Relaxed structures from a DFT study of gaseous HfCpBr; name: bromo(cyclopentadienyl)hafnium

They can include metastable forms and fragments. An ion may have rearranged or come apart. Learned potentials proposed many of the starting structures.

The neutral form of HfCpBr (1 Br, 5 C, 5 H and 1 Hf atoms, singlet), relaxed in ωB97X-D3(BJ):
12
pbc="F F F"
Hf 1.284 0.425 0.887
C -0.061 -1.286 -0.364
C 0.257 -0.255 -1.276
C -0.408 0.921 -0.855
C -1.137 0.611 0.318
C -0.921 -0.752 0.619
H 0.298 -2.304 -0.406
H 0.892 -0.35 -2.145
H -0.38 1.88 -1.351
H -1.754 1.295 0.883
H -1.333 -1.289 1.46
Br 3.263 1.103 2.231

The cation of HfCpBr (1 Br, 5 C, 5 H and 1 Hf atoms, charge +1, doublet), relaxed in ωB97X-D3(BJ):
12
pbc="F F F"
Hf 1.483 0.48 -0.498
C -0.907 0.574 -0.65
C -0.617 1.144 0.615
C -0.028 0.148 1.427
C 0.053 -1.05 0.674
C -0.504 -0.79 -0.609
H -1.381 1.075 -1.482
H -0.807 2.17 0.902
H 0.315 0.276 2.445
H 0.439 -1.997 1.022
H -0.602 -1.504 -1.414
Br 2.556 -0.526 -2.432

The anion of HfCpBr (1 Br, 5 C, 5 H and 1 Hf atoms, charge -1, doublet), relaxed in ωB97X-D3(BJ):
12
pbc="F F F"
Hf 1.344 0.396 0.829
C 0.049 -1.196 -0.537
C 0.1 -0.031 -1.345
C -0.647 0.978 -0.71
C -1.165 0.46 0.491
C -0.742 -0.89 0.61
H 0.487 -2.153 -0.774
H 0.641 0.076 -2.274
H -0.747 1.998 -1.053
H -1.764 1.005 1.206
H -1.015 -1.575 1.399
Br 3.459 0.931 2.157
